Relaxed structures: amorphous Zn57Ge26Al17 oxide

A learned potential made each cell by melting and quenching, and DFT then relaxed it at 0 K.

A cell of the glass, with its volume free (Al8Ge11O59Zn25), relaxed in r2SCAN+rVV10:
103
Lattice="10.8702 0 0 0 10.8702 0 0 0 10.8702" pbc="T T T"
O 9.512 1.751 0.065
Ge 2.147 6.571 0.096
O 0.35 7.033 0.094
O 2.648 8.294 0.144
Al 2.238 10.018 0.055
Zn 5.251 0.826 0.178
O 4.822 6.923 0.822
Ge 6.467 6.258 0.856
O 7.502 7.747 0.857
O 9.051 9.853 0.994
Zn 8.888 3.63 1.232
Ge 9.126 0.685 1.45
O 7.147 4.699 1.532
O 2.295 3.058 1.73
O 2.072 10.48 1.743
O 2.444 6.001 1.763
O 4.873 0.652 2.018
Al 1.376 4.539 2.019
O 10.429 4.59 2.055
Zn 1.594 1.42 2.151
O 7.973 1.779 2.251
O 10.532 0.961 2.5
Zn 4.036 6.862 2.646
Zn 8.025 7.758 2.699
O 6.33 6.517 2.912
Zn 3.965 10.205 2.867
Zn 1.446 9.065 2.961
Zn 6.044 1.619 3.06
O 3.267 8.538 3.322
Ge 6.874 4.823 3.404
O 5.859 3.414 3.715
O 8.534 4.114 3.744
O 9.464 6.741 3.665
O 1.132 4.604 3.853
Ge 10.196 5.054 3.878
O 8.558 9.027 4.002
O 0.895 7.422 4.135
Al 10.826 0.618 4.21
O 1.556 1.384 4.21
Zn 8.229 2.172 4.35
O 0.159 9.766 4.256
O 3.699 6.249 4.56
Ge 10.094 8.241 4.636
O 6.799 0.749 4.696
O 3.976 0.243 4.856
Zn 7.078 9.74 4.896
O 5.435 8.765 5.013
Ge 2.383 7.384 5.111
O 9.754 1.41 5.246
O 6.602 5.337 5.209
Ge 2.906 1.544 5.288
O 3.654 3.104 5.292
Zn 2.439 4.617 5.259
Zn 5.497 6.88 5.381
O 10.044 4.986 5.674
Zn 5.521 3.688 5.758
Al 4.099 9.608 5.76
O 2.587 8.839 5.997
Zn 8.168 4.633 6.21
O 7.563 2.764 6.339
O 1.949 6.23 6.404
O 9.886 8.168 6.399
Zn 6.617 1.001 6.601
O 2.32 1.202 6.946
Zn 9.362 2.005 6.999
O 7.196 9.782 7.009
Zn 9.979 6.36 7.14
O 5.454 7.264 7.359
O 4.53 9.901 7.459
O 2.325 4.006 7.577
O 5.18 4.303 7.746
Zn 9.07 9.478 7.67
O 8.315 5.595 7.847
Ge 5.929 8.876 7.852
O 5.356 1.486 7.982
Ge 1.646 2.498 8.016
Al 1.927 5.653 8.036
O 9.114 0.5 8.244
O 10.805 2.501 8.234
Zn 3.707 0.482 8.531
O 0.294 5.85 8.569
Zn 4.992 6.01 8.748
Ge 5.566 3.005 8.848
O 7.299 3.123 9.249
Al 7.876 4.836 9.312
O 3.034 6.228 9.34
O 8.885 8.714 9.423
Zn 10.672 0.909 9.498
O 2.301 1.787 9.481
Zn 7.986 1.314 9.617
O 6.155 8.71 9.59
O 6.466 5.675 10.009
O 0.756 10.231 10.058
Al 10.723 5.467 10.219
O 3.83 10.475 10.293
O 4.758 2.743 10.391
O 9.186 4.753 10.444
Zn 10.453 8.755 10.491
Zn 4.545 8.552 10.612
Al 7.685 9.24 10.621
O 6.992 0.068 10.665
Zn 2.866 3.139 10.793
O 1.378 4.714 10.803

A cell of the glass, with its volume free (Al6Ge12O57Zn24), relaxed in r2SCAN+rVV10:
99
Lattice="10.6333 0 0 0 10.6333 0 0 0 10.6333" pbc="T T T"
O 10.322 4.516 0.049
O 3.014 6.125 0.136
Al 6.955 4.465 0.322
O 6.81 0.2 0.396
Al 10.489 2.818 0.421
Zn 5.801 1.944 0.45
O 8.688 7.658 0.504
Zn 9.291 5.83 1.012
O 4.254 0.893 1.071
O 3.399 3.51 1.147
O 0.61 7.587 1.096
Ge 2.723 1.92 1.168
Zn 6.736 7.623 1.179
O 2.809 9.294 1.24
O 9.668 10.239 1.155
O 7.205 3.023 1.305
O 7.089 5.71 1.591
Ge 9.787 8.55 1.672
Zn 2.94 5.629 1.893
Ge 4.234 9.939 1.988
O 5.387 8.595 2.103
O 10.297 2.914 2.194
Al 1.784 8.337 2.228
O 1.969 1.351 2.604
Zn 8.286 2.534 2.768
O 9.919 5.661 2.935
Zn 0.197 0.691 2.997
O 8.611 8.146 2.999
O 0.434 9.177 3.031
O 4.676 5.374 3.178
Al 0.244 4.171 3.315
O 1.989 4.577 3.334
Zn 6.637 4.958 3.319
O 2.671 7.258 3.312
O 8.955 0.917 3.6
Zn 4.671 7.49 3.648
O 4.057 10.295 3.675
Ge 9.086 6.817 4.029
Ge 3.581 4.297 4.091
O 4.056 2.668 4.263
O 7.307 3.422 4.262
Zn 2.84 0.961 4.535
O 7.698 6.06 4.769
O 0.941 0.596 4.914
O 10.428 3.797 4.914
O 5.649 8.103 5.124
Zn 0.323 9.377 5.074
O 6.641 0.696 5.245
Ge 8.365 0.701 5.226
Zn 5.778 2.419 5.176
Zn 2.071 6.86 5.156
Zn 5.259 9.925 5.235
O 10.164 7.417 5.28
Zn 8.605 4.145 5.624
O 3.509 5.258 5.606
Zn 0.402 2.198 5.794
O 2.199 8.72 5.818
O 9.058 9.909 5.958
O 4.14 0.698 6.116
O 8.936 2.078 6.272
Zn 6.908 7.261 6.27
O 1.135 6.069 6.638
O 5.707 3.718 6.693
Ge 4.617 5.047 7.044
O 1.77 2.543 7.083
Ge 10.14 6.757 7.112
Zn 1.705 4.38 7.197
O 9.101 5.249 7.166
O 5.519 6.459 7.485
O 8.479 7.795 7.47
Ge 1.954 8.841 7.541
O 0.198 8.582 7.619
Al 9.32 9.539 7.71
Ge 4.039 0.378 7.818
O 10.164 0.519 8.104
Ge 9.03 1.887 8.136
O 5.018 9.558 8.081
O 3.398 4.689 8.232
O 2.342 10.466 8.171
Zn 5.871 2.771 8.378
O 7.364 1.594 8.46
O 10.102 3.221 8.473
Zn 1.28 1.503 8.607
O 2.671 7.721 8.642
O 10.471 6.377 8.911
Zn 4.567 7.612 8.854
O 4.406 1.615 8.958
Al 9.569 4.827 8.985
O 8.359 9.725 9.22
Zn 7.865 7.176 9.254
Zn 6.307 9.754 9.454
O 7.991 5.206 9.725
O 6.148 7.818 9.93
O 5.617 3.8 10.043
Zn 1.424 6.796 9.954
Zn 3.774 4.457 10.103
O 9.23 1.778 10.353
Ge 8.515 0.214 10.605
O 1.393 1.977 10.556

A cell of the glass, with its volume free (Al8Ge11O59Zn25), relaxed in r2SCAN+rVV10:
103
Lattice="10.8093 0 0 0 10.8093 0 0 0 10.8093" pbc="T T T"
O 2.629 4.583 0.12
O 10.152 3.005 0.259
O 5.978 10.57 0.518
O 4.928 2.788 0.613
Al 1.38 5.754 0.593
O 8.317 4.958 0.728
O 10.08 7.698 0.66
Ge 2.545 8.466 0.829
Zn 7.287 9.069 0.857
Al 6.882 5.989 1.003
Al 4.087 4.227 1.128
O 1.068 9.49 1.053
O 1.469 1.786 1.265
O 5.278 5.471 1.269
Zn 5.929 1.499 1.577
Zn 9.161 0.749 1.699
O 2.462 6.923 1.665
O 7.765 2.015 1.883
O 0.37 5.158 1.939
O 3.357 9.703 1.947
Ge 10.395 8.876 2.014
O 8.799 9.679 2.053
Zn 0.499 3.317 2.206
Zn 1.956 0.238 2.321
Zn 9.433 5.861 2.436
O 5.877 8.619 2.499
O 7.597 6.562 2.558
O 3.399 4.041 2.764
O 10.099 2.027 3.068
Ge 4.714 9.768 3.094
O 5.285 0.594 3.185
Zn 3.391 5.96 3.192
O 10.45 7.603 3.337
Ge 8.257 2.56 3.505
O 0.294 9.997 3.452
Al 6.417 7.33 3.579
O 8.965 4.294 3.763
O 2.33 1.143 4.013
O 6.594 3.039 4.044
Zn 3.45 2.733 4.127
O 5.098 6.308 4.125
Zn 0.408 1.165 4.406
O 8.233 1.064 4.603
Zn 5.815 4.64 4.562
Ge 0.05 8.716 4.722
O 4.035 9.4 4.679
O 2.203 6.322 4.761
Zn 6.157 1.219 4.89
Zn 7.948 9.902 4.892
O 7.034 8.112 4.994
O 0.667 3.94 5.109
Ge 9.771 4.374 5.337
Zn 3.287 0.256 5.542
Zn 3.115 7.853 5.547
O 4.508 1.846 5.658
O 9.45 8.955 5.717
O 3.434 4.068 5.778
Ge 1.95 4.973 5.849
O 1.347 8.663 5.866
O 0.136 0.625 6.149
O 9.691 5.936 6.11
O 6.55 10.53 6.137
Zn 8.363 7.344 6.205
O 8.891 3.207 6.273
Zn 9.244 1.301 6.454
O 5.947 4.447 6.572
Zn 5.728 8.883 6.69
Al 4.662 3.143 6.865
O 4.247 7.705 7.072
Zn 0.946 10.081 7.214
O 2.732 0.027 7.345
O 1.474 5.268 7.526
Zn 5.495 6.124 7.453
Zn 7.502 3.638 7.605
O 7.067 7.347 7.681
Zn 6.769 0.492 7.914
O 6.054 2.351 8.032
Zn 10.39 5.581 7.993
O 8.657 0.806 8.201
O 3.497 2.859 8.231
Al 2.73 1.273 8.534
O 5.694 9.82 8.604
O 8.855 4.416 8.733
O 9.544 7.222 8.783
O 4.334 5.642 8.903
Zn 3.628 7.395 8.923
O 0.08 9.542 8.934
Zn 2.731 4.581 8.963
O 1.123 1.687 9.074
Al 7.833 7.767 9.205
Al 9.409 10.535 9.313
Zn 5.024 2.482 9.629
Ge 10.744 7.99 9.837
O 8.274 9.35 9.808
O 3.774 0.745 9.865
O 0.137 5.397 10.074
O 1.632 7.423 10.146
Ge 4.846 10.186 10.058
O 3.787 8.739 10.346
Ge 9.473 4.457 10.367
Ge 0.464 1.713 10.647
O 6.996 7.309 10.666
O 10.04 0.454 10.795

A cell of the glass, with its volume free (Al8Ge11O59Zn25), relaxed in r2SCAN+rVV10:
103
Lattice="10.7584 0 0 0 10.7584 0 0 0 10.7584" pbc="T T T"
Ge 8.55 0.889 0.136
O 9.51 7.99 0.069
Zn 2.589 3.366 0.186
O 4.952 10.216 0.238
O 6.814 4.351 0.43
Zn 0.677 0.17 0.476
Ge 3.534 0.661 0.468
O 7.662 10.024 0.658
O 1.974 1.761 0.917
O 6.813 7.44 0.932
O 7.275 1.806 1.129
Ge 5.158 4.749 1.185
Ge 8.239 8.416 1.196
Ge 8.067 3.458 1.335
O 9.817 0.731 1.396
O 3.214 4.703 1.469
Zn 2.486 6.491 1.472
O 4.951 2.947 1.584
O 3.632 7.992 1.639
O 9.469 4.386 1.676
O 0.622 6.456 1.805
Zn 5.921 10.471 1.938
O 3.728 0.374 2.244
Zn 5.399 7.475 2.392
O 1.125 10.202 2.432
Al 10.559 5.215 2.693
O 5.327 5.59 2.704
Zn 1.964 1.217 2.8
O 8.771 8.639 2.845
Zn 2.772 9.325 2.816
Zn 10.055 10.277 2.912
Ge 5.755 2.552 3.111
O 7.265 3.537 3.111
O 6.246 0.93 3.42
O 1.116 4.208 3.361
O 6.081 8.983 3.441
Zn 3.342 4.601 3.459
O 9.496 5.694 4.035
O 4.442 2.949 4.313
Al 7.774 9.286 4.276
O 3.433 8.694 4.448
O 8.911 10.693 4.385
O 1.847 1.882 4.604
O 9.83 2.746 4.742
Ge 0.732 3.314 4.824
Zn 8.052 4.187 4.811
O 3.425 5.759 4.897
Al 4.985 9.357 4.935
O 4.322 0.286 5.342
Ge 9.735 6.911 5.274
Zn 2.373 7.263 5.252
Zn 6.127 0.963 5.447
Al 8.997 1.334 5.412
Al 3.468 1.8 5.363
O 0.46 7.841 5.354
O 8.319 7.958 5.412
O 6.678 9.883 5.639
O 7.47 2.178 5.823
Zn 5.028 5.806 5.854
O 6.759 5.002 6.059
O 1.157 4.255 6.175
O 5.204 7.959 6.309
O 9.58 5.755 6.598
Zn 7.136 8.455 6.918
O 9.406 0.856 7.039
O 3.22 2.221 7.083
Zn 0.804 8.842 7.121
O 2.518 7.926 7.208
Ge 4.107 8.477 7.611
Al 7.179 4.55 7.707
O 4.253 5.49 7.714
O 1.235 10.642 7.667
Zn 7.762 1.883 7.8
Zn 1.67 3.491 7.766
Zn 4.304 3.52 8.02
O 8.679 3.652 7.953
O 4.494 10.133 8.053
Al 10.653 0.831 8.227
Ge 9.405 6.314 8.227
O 10.082 7.94 8.167
Zn 2.976 0.557 8.272
O 6.124 3.327 8.428
O 7.652 6.082 8.565
O 0.368 2.458 8.766
O 7.176 8.734 8.785
O 4.487 7.689 9.164
Al 9.828 3.563 9.252
O 2.647 4.291 9.279
Ge 3.488 5.952 9.26
Zn 9.015 9.155 9.267
O 7.288 0.964 9.427
O 10.294 5.308 9.401
Zn 6.045 10.203 9.402
O 9.875 0.09 9.667
Zn 6.413 7.027 9.823
O 4.078 1.854 9.978
O 2.201 6.892 10.13
Zn 6.041 2.435 10.239
O 2.375 10.318 10.324
O 4.871 5.638 10.405
O 9.036 2.732 10.555
Zn 3.422 8.661 10.589
Zn 0.222 6.69 10.7

A cell of the glass, with its volume free (Al6Ge11O55Zn24), relaxed in r2SCAN+rVV10:
96
Lattice="10.6642 0 0 0 10.6642 0 0 0 10.6642" pbc="T T T"
O 7.404 3.312 0.061
Ge 6.7 8.03 0.206
O 7.93 0.517 0.312
Ge 1.492 2.933 0.553
O 0.81 1.309 0.67
O 0.139 4.016 0.748
O 4.922 4.76 0.671
Zn 6.801 5.019 0.833
O 0.448 9.412 0.798
Ge 1.798 10.532 0.85
O 9.995 6.765 1.006
Zn 3.955 6.235 1.143
Zn 1.033 7.636 1.092
O 5.133 7.935 1.08
Al 7.237 1.914 1.19
Zn 9.334 10.118 1.158
O 7.852 8.456 1.46
O 5.568 1.7 1.664
O 2.638 2.968 1.864
Zn 4.548 3.343 1.94
O 2.27 6.483 1.871
Al 8.713 7.004 2.118
O 8.137 5.343 2.233
Zn 10.051 4.603 2.455
O 2.638 10.491 2.471
O 8.055 2.444 2.649
O 9.29 0.054 2.988
Zn 5.407 8.166 3.048
Zn 5.032 0.618 3.099
O 5.556 4.36 3.35
Al 9.351 1.696 3.557
O 10.539 3.055 3.576
O 0.403 5.925 3.621
Al 2.279 6.019 3.591
O 4.035 6.758 3.594
Zn 1.98 2.694 3.748
Zn 7.409 3.956 3.682
O 9.074 7.735 3.678
O 0.726 8.904 3.68
O 6.066 9.793 3.776
Zn 8.129 9.542 3.936
Ge 1.822 10.208 4.022
O 6.551 6.943 4.193
O 3.912 1.655 4.282
O 2.618 4.439 4.29
Ge 5.265 5.748 4.36
Ge 0.058 7.45 4.457
O 1.095 1.011 4.636
O 8.403 4.784 5.141
O 1.975 7.063 5.099
O 2.993 9.733 5.244
O 9.082 1.574 5.33
Zn 9.969 3.817 5.421
O 6.308 2.813 5.527
Zn 8.095 6.835 5.47
Ge 4.793 1.899 5.798
Zn 5.862 9.433 5.781
O 7.875 9.102 5.899
O 4.944 5.294 6.026
O 10.033 7.318 6.045
Ge 2.99 8.165 6.02
Al 0.014 1.223 6.076
Zn 3.177 4.38 6.075
O 4.673 8.019 6.43
O 5.632 0.511 6.49
Zn 7.505 1.529 6.586
Zn 6.994 4.376 6.575
O 0.408 2.852 6.672
O 10.489 10.306 6.791
O 3.624 2.655 6.883
O 7.238 6.273 7.185
Ge 8.977 9.539 7.25
Zn 5.414 6.488 7.636
O 2.089 7.992 7.575
O 2.538 5.156 7.797
Zn 0.175 7.326 7.799
O 7.884 3.105 7.852
O 8.049 0.161 8.036
Zn 0.787 3.976 8.159
O 10.187 5.496 8.45
O 9.263 8.313 8.483
O 5.468 4.251 8.608
Zn 8.431 6.453 8.632
Zn 3.754 3.422 8.713
Ge 2.673 6.668 8.685
Ge 6.673 3.082 9.117
O 4.286 7.147 9.159
O 5.928 1.503 9.289
Al 7.048 0.184 9.473
O 2.043 3.22 9.566
O 6.239 9.27 9.693
O 1.478 6.836 9.899
Zn 4.248 8.968 10.013
O 7.224 6.522 10.188
Zn 10.59 5.572 10.325
O 3.008 10.262 10.334

A cell of the glass, with its volume free (Al8Ge11O58Zn24), relaxed in r2SCAN+rVV10:
101
Lattice="10.7053 0 0 0 10.7053 0 0 0 10.7053" pbc="T T T"
O 0.735 3.186 0.118
O 3.06 0.411 0.318
O 7.008 5.768 0.313
O 4.137 7.165 0.26
Ge 7.111 9.716 0.348
Ge 10.343 1.805 0.401
Al 7.942 3.98 0.357
O 6.019 0.33 0.539
O 6.334 3.203 0.533
O 8.779 2.436 0.781
Zn 1.535 10.156 0.837
O 8.75 10.03 0.935
O 6.775 8.139 1.006
Zn 2.133 4.312 1.132
O 1.729 6.263 1.332
Ge 8.244 6.774 1.329
Al 5.584 6.614 1.463
Zn 4.383 0.584 1.616
O 8.969 4.936 1.63
Ge 3.015 7.44 1.665
O 0.385 0.897 1.758
O 4.735 5.079 1.974
Ge 5.547 3.585 2.07
O 2.051 8.839 2.266
O 4.555 2.297 2.704
O 7.031 6.488 2.694
O 4.47 7.528 2.666
O 9.362 7.691 2.743
Zn 8.832 9.706 2.774
O 1.5 3.933 3.004
Zn 0.538 2.246 3.1
O 6.936 3.502 3.233
Ge 8.546 4.183 3.181
Zn 0.562 7.965 3.389
O 4.476 10.574 3.395
Zn 5.273 8.824 3.804
O 9.583 3.005 3.898
O 7.18 8.841 3.949
Al 8.03 7.26 3.981
O 1.763 6.687 4.12
Zn 2.802 9.967 4.186
O 9.2 0.003 4.308
Al 4.827 1.567 4.368
Ge 1.526 5.023 4.391
O 8.488 5.486 4.351
O 0.991 9.53 4.686
O 6.438 1.168 4.98
O 0.818 1.676 5.004
Zn 7.427 10.334 5.201
Ge 10.654 0.106 5.261
O 5.044 3.263 5.319
O 3.44 1.042 5.373
Zn 6.932 2.952 5.47
O 4.094 8.953 5.52
O 2.586 4.248 5.579
O 0.147 4.964 5.624
O 4.522 6.249 5.6
O 8.925 7.407 5.558
Zn 10.209 2.973 5.829
Al 9.159 5.531 5.98
Zn 2.364 2.376 6.149
Al 4.263 4.608 6.065
O 8.28 3.933 6.478
Ge 3.811 7.526 6.533
Zn 3.968 10.569 6.764
O 10.106 0.484 6.866
O 7.55 9.405 6.879
O 2.096 7.57 7.009
Ge 8.733 7.964 7.243
Zn 0.835 6.163 7.286
O 9.576 6.227 7.589
O 10.355 2.97 7.813
O 4.266 4.644 7.856
O 2.275 10.587 7.937
O 7.258 7.259 8
Zn 8.535 0.078 8.052
O 2.211 2.748 8.089
Al 8.629 3.187 8.102
O 4.658 7.612 8.093
Al 6.194 8.764 8.145
O 9.962 8.86 8.137
Zn 0.797 1.153 8.229
O 5.158 10.179 8.156
Zn 1.367 8.931 8.276
O 7.712 1.759 8.438
Ge 3.703 3.326 8.914
O 4.704 1.945 8.983
Zn 0.818 3.957 9.048
O 1.465 5.783 9.083
Zn 3.798 0.142 9.347
Zn 8.066 6.145 9.283
O 8.45 4.278 9.419
Zn 3.617 6.157 9.352
O 7.428 9.5 9.358
O 10.382 0.647 9.76
Zn 6.402 1.719 9.862
Zn 9.83 9.273 10.13
O 1.03 8.745 10.231
O 3.395 4.262 10.348
Zn 0.613 6.827 10.518
O 9.336 7.149 10.648
